Relaxed structures from a DFT study of HN(CH3)2 adsorbed on Mo(321)

They can include metastable forms and reference structures, such as a clean host or a free molecule. Learned potentials proposed many of the starting structures, and made any amorphous part.

A slab (C2H7Mo66N), relaxed in rev-vdW-DF2 with the first 30 atoms held:
76
Lattice="9.9571 0 0 -1.9914 11.1768 0 0 0 25" pbc="T T F"
Mo 0 0 6
Mo 7.966 1.863 6
Mo 5.974 3.726 6
Mo 3.983 5.588 6
Mo 1.991 7.451 6
Mo 0 9.314 6
Mo 2.987 0.532 6.841
Mo 0.996 2.395 6.841
Mo 8.961 4.258 6.841
Mo 6.97 6.121 6.841
Mo 4.978 7.983 6.841
Mo 2.987 9.846 6.841
Mo 5.974 1.065 7.683
Mo 3.983 2.927 7.683
Mo 1.991 4.79 7.683
Mo 0 6.653 7.683
Mo 7.966 8.516 7.683
Mo 5.974 10.379 7.683
Mo 8.961 1.597 8.525
Mo 6.97 3.46 8.525
Mo 4.978 5.322 8.525
Mo 2.987 7.185 8.525
Mo 0.996 9.048 8.525
Mo -0.996 10.911 8.525
Mo 3.983 0.266 9.366
Mo 1.991 2.129 9.366
Mo 0 3.992 9.366
Mo 7.966 5.854 9.366
Mo 5.974 7.717 9.366
Mo 3.983 9.58 9.366
Mo 6.989 0.786 10.217
Mo 5.002 2.653 10.216
Mo 3.008 4.517 10.214
Mo 1.018 6.381 10.219
Mo -0.973 8.241 10.215
Mo 6.99 10.104 10.217
Mo 0.038 1.3 11.066
Mo 8.003 3.162 11.072
Mo 6.013 5.029 11.068
Mo 4.021 6.894 11.069
Mo 2.035 8.759 11.07
Mo 0.041 10.616 11.069
Mo 3.017 1.847 11.895
Mo 1.033 3.706 11.905
Mo -0.961 5.569 11.904
Mo 7.012 7.428 11.902
Mo 5.008 9.294 11.906
Mo 3.028 11.154 11.892
Mo 7.977 0.502 12.794
Mo 5.994 2.376 12.766
Mo 4.01 4.248 12.773
Mo 2.019 6.107 12.771
Mo 0.036 7.973 12.776
Mo 7.997 9.826 12.776
Mo 0.958 1.084 13.478
Mo 8.931 2.945 13.481
Mo 6.94 4.808 13.487
Mo 4.951 6.665 13.481
Mo 2.974 8.567 13.498
Mo 0.99 10.397 13.477
Mo 3.925 1.597 14.177
Mo 1.961 3.439 14.226
Mo -0.023 5.296 14.22
Mo 7.949 7.149 14.226
Mo 5.96 9 14.226
Mo 4.065 10.864 14.318
H 6.301 1.588 16.177
H 8.471 0.703 16.272
N 6.364 0.584 16.405
C 7.71 0.338 16.974
H 4.322 0.536 16.973
H 5.858 10.432 17.115
C 5.302 0.242 17.377
H 3.305 10.331 17.533
H 7.822 0.845 17.949
H 5.47 0.747 18.344

A slab (C2H7Mo66N), relaxed in rev-vdW-DF2 with the first 30 atoms held:
76
Lattice="9.9571 0 0 -1.9914 11.1768 0 0 0 25" pbc="T T F"
Mo 0 0 6
Mo 7.966 1.863 6
Mo 5.974 3.726 6
Mo 3.983 5.588 6
Mo 1.991 7.451 6
Mo 0 9.314 6
Mo 2.987 0.532 6.841
Mo 0.996 2.395 6.841
Mo 8.961 4.258 6.841
Mo 6.97 6.121 6.841
Mo 4.978 7.983 6.841
Mo 2.987 9.846 6.841
Mo 5.974 1.065 7.683
Mo 3.983 2.927 7.683
Mo 1.991 4.79 7.683
Mo 0 6.653 7.683
Mo 7.966 8.516 7.683
Mo 5.974 10.379 7.683
Mo 8.961 1.597 8.525
Mo 6.97 3.46 8.525
Mo 4.978 5.322 8.525
Mo 2.987 7.185 8.525
Mo 0.996 9.048 8.525
Mo -0.996 10.911 8.525
Mo 3.983 0.266 9.366
Mo 1.991 2.129 9.366
Mo 0 3.992 9.366
Mo 7.966 5.854 9.366
Mo 5.974 7.717 9.366
Mo 3.983 9.58 9.366
Mo 6.991 0.789 10.217
Mo 4.997 2.648 10.215
Mo 3.01 4.515 10.216
Mo 1.018 6.378 10.216
Mo -0.973 8.244 10.219
Mo 6.993 10.104 10.215
Mo 0.04 1.303 11.07
Mo 8.004 3.163 11.068
Mo 6.013 5.025 11.069
Mo 4.021 6.892 11.067
Mo 2.03 8.756 11.069
Mo 0.043 10.621 11.071
Mo 3.026 1.839 11.893
Mo 1.024 3.708 11.892
Mo -0.956 5.567 11.906
Mo 7.006 7.431 11.904
Mo 5.019 9.291 11.902
Mo 3.017 11.158 11.908
Mo 7.998 0.512 12.775
Mo 5.99 2.37 12.79
Mo 4.004 4.238 12.76
Mo 2.019 6.11 12.775
Mo 0.029 7.97 12.771
Mo 8 9.833 12.773
Mo 0.992 1.086 13.482
Mo 8.921 2.947 13.483
Mo 6.939 4.808 13.481
Mo 4.951 6.67 13.485
Mo 2.962 8.525 13.481
Mo 0.98 10.422 13.495
Mo 1.95 3.436 14.192
Mo -0.036 5.304 14.221
Mo 7.943 7.157 14.221
Mo 5.957 9.013 14.225
Mo 3.972 10.867 14.222
Mo 4.046 1.566 14.305
H 5.262 3.148 15.971
H 3.26 4.298 16.157
N 4.477 2.576 16.328
H 5.841 1.082 16.937
C 3.466 3.491 16.889
H 2.543 2.934 17.113
C 4.992 1.643 17.353
H 4.201 0.933 17.631
H 3.824 3.975 17.815
H 5.325 2.188 18.254

A slab (C2H7Mo66N), relaxed in rev-vdW-DF2 with the first 30 atoms held:
76
Lattice="9.9571 0 0 -1.9914 11.1768 0 0 0 25" pbc="T T F"
Mo 0 0 6
Mo 7.966 1.863 6
Mo 5.974 3.726 6
Mo 3.983 5.588 6
Mo 1.991 7.451 6
Mo 0 9.314 6
Mo 2.987 0.532 6.841
Mo 0.996 2.395 6.841
Mo 8.961 4.258 6.841
Mo 6.97 6.121 6.841
Mo 4.978 7.983 6.841
Mo 2.987 9.846 6.841
Mo 5.974 1.065 7.683
Mo 3.983 2.927 7.683
Mo 1.991 4.79 7.683
Mo 0 6.653 7.683
Mo 7.966 8.516 7.683
Mo 5.974 10.379 7.683
Mo 8.961 1.597 8.525
Mo 6.97 3.46 8.525
Mo 4.978 5.322 8.525
Mo 2.987 7.185 8.525
Mo 0.996 9.048 8.525
Mo -0.996 10.911 8.525
Mo 3.983 0.266 9.366
Mo 1.991 2.129 9.366
Mo 0 3.992 9.366
Mo 7.966 5.854 9.366
Mo 5.974 7.717 9.366
Mo 3.983 9.58 9.366
Mo 6.991 0.789 10.217
Mo 4.997 2.648 10.215
Mo 3.01 4.515 10.216
Mo 1.018 6.378 10.216
Mo -0.973 8.244 10.219
Mo 6.993 10.104 10.215
Mo 0.041 1.303 11.07
Mo 8.004 3.163 11.068
Mo 6.013 5.026 11.069
Mo 4.021 6.893 11.066
Mo 2.03 8.756 11.069
Mo 0.043 10.621 11.071
Mo 3.027 1.839 11.894
Mo 1.024 3.708 11.892
Mo -0.956 5.567 11.906
Mo 7.006 7.431 11.904
Mo 5.019 9.291 11.902
Mo 3.017 11.158 11.908
Mo 7.998 0.513 12.775
Mo 5.99 2.37 12.79
Mo 4.004 4.239 12.759
Mo 2.019 6.11 12.775
Mo 0.03 7.971 12.771
Mo 8 9.833 12.773
Mo 0.992 1.086 13.482
Mo 8.922 2.947 13.483
Mo 6.939 4.809 13.48
Mo 4.951 6.671 13.485
Mo 2.962 8.525 13.481
Mo 0.98 10.422 13.495
Mo 1.951 3.436 14.192
Mo -0.036 5.304 14.221
Mo 7.944 7.157 14.222
Mo 5.957 9.013 14.224
Mo 3.972 10.868 14.222
Mo 4.046 1.569 14.305
H 5.261 3.171 15.95
H 3.258 4.318 16.131
N 4.48 2.6 16.317
H 5.851 1.118 16.937
C 3.467 3.518 16.87
H 2.546 2.961 17.102
C 5 1.68 17.349
H 4.213 0.97 17.636
H 3.825 4.013 17.791
H 5.333 2.234 18.245

A slab (C2H7Mo66N), relaxed in rev-vdW-DF2 with the first 30 atoms held:
76
Lattice="9.9571 0 0 -1.9914 11.1768 0 0 0 25" pbc="T T F"
Mo 0 0 6
Mo 7.966 1.863 6
Mo 5.974 3.726 6
Mo 3.983 5.588 6
Mo 1.991 7.451 6
Mo 0 9.314 6
Mo 2.987 0.532 6.841
Mo 0.996 2.395 6.841
Mo 8.961 4.258 6.841
Mo 6.97 6.121 6.841
Mo 4.978 7.983 6.841
Mo 2.987 9.846 6.841
Mo 5.974 1.065 7.683
Mo 3.983 2.927 7.683
Mo 1.991 4.79 7.683
Mo 0 6.653 7.683
Mo 7.966 8.516 7.683
Mo 5.974 10.379 7.683
Mo 8.961 1.597 8.525
Mo 6.97 3.46 8.525
Mo 4.978 5.322 8.525
Mo 2.987 7.185 8.525
Mo 0.996 9.048 8.525
Mo -0.996 10.911 8.525
Mo 3.983 0.266 9.366
Mo 1.991 2.129 9.366
Mo 0 3.992 9.366
Mo 7.966 5.854 9.366
Mo 5.974 7.717 9.366
Mo 3.983 9.58 9.366
Mo 6.991 0.79 10.217
Mo 4.997 2.648 10.215
Mo 3.009 4.515 10.217
Mo 1.018 6.378 10.216
Mo -0.974 8.244 10.219
Mo 6.993 10.104 10.214
Mo 0.04 1.304 11.07
Mo 8.003 3.164 11.069
Mo 6.013 5.024 11.07
Mo 4.02 6.892 11.066
Mo 2.03 8.756 11.069
Mo 0.043 10.621 11.071
Mo 3.026 1.838 11.895
Mo 1.022 3.709 11.89
Mo -0.957 5.567 11.906
Mo 7.005 7.431 11.904
Mo 5.019 9.291 11.902
Mo 3.018 11.159 11.906
Mo 7.998 0.513 12.774
Mo 5.988 2.369 12.796
Mo 4.003 4.236 12.759
Mo 2.018 6.11 12.774
Mo 0.029 7.97 12.771
Mo 8 9.833 12.773
Mo 0.99 1.088 13.481
Mo 8.922 2.947 13.482
Mo 6.937 4.809 13.483
Mo 4.95 6.671 13.483
Mo 2.961 8.526 13.481
Mo 0.982 10.422 13.494
Mo 1.954 3.437 14.193
Mo -0.037 5.306 14.22
Mo 7.943 7.157 14.221
Mo 5.956 9.014 14.224
Mo 3.971 10.871 14.222
Mo 4.043 1.554 14.31
H 3.362 4.349 16.066
H 5.217 2.944 16.184
N 4.314 2.487 16.391
C 3.361 3.531 16.814
H 2.354 3.091 16.909
H 5.308 0.782 17.148
C 4.513 1.477 17.453
H 3.584 0.907 17.586
H 3.638 3.972 17.789
H 4.789 1.954 18.41
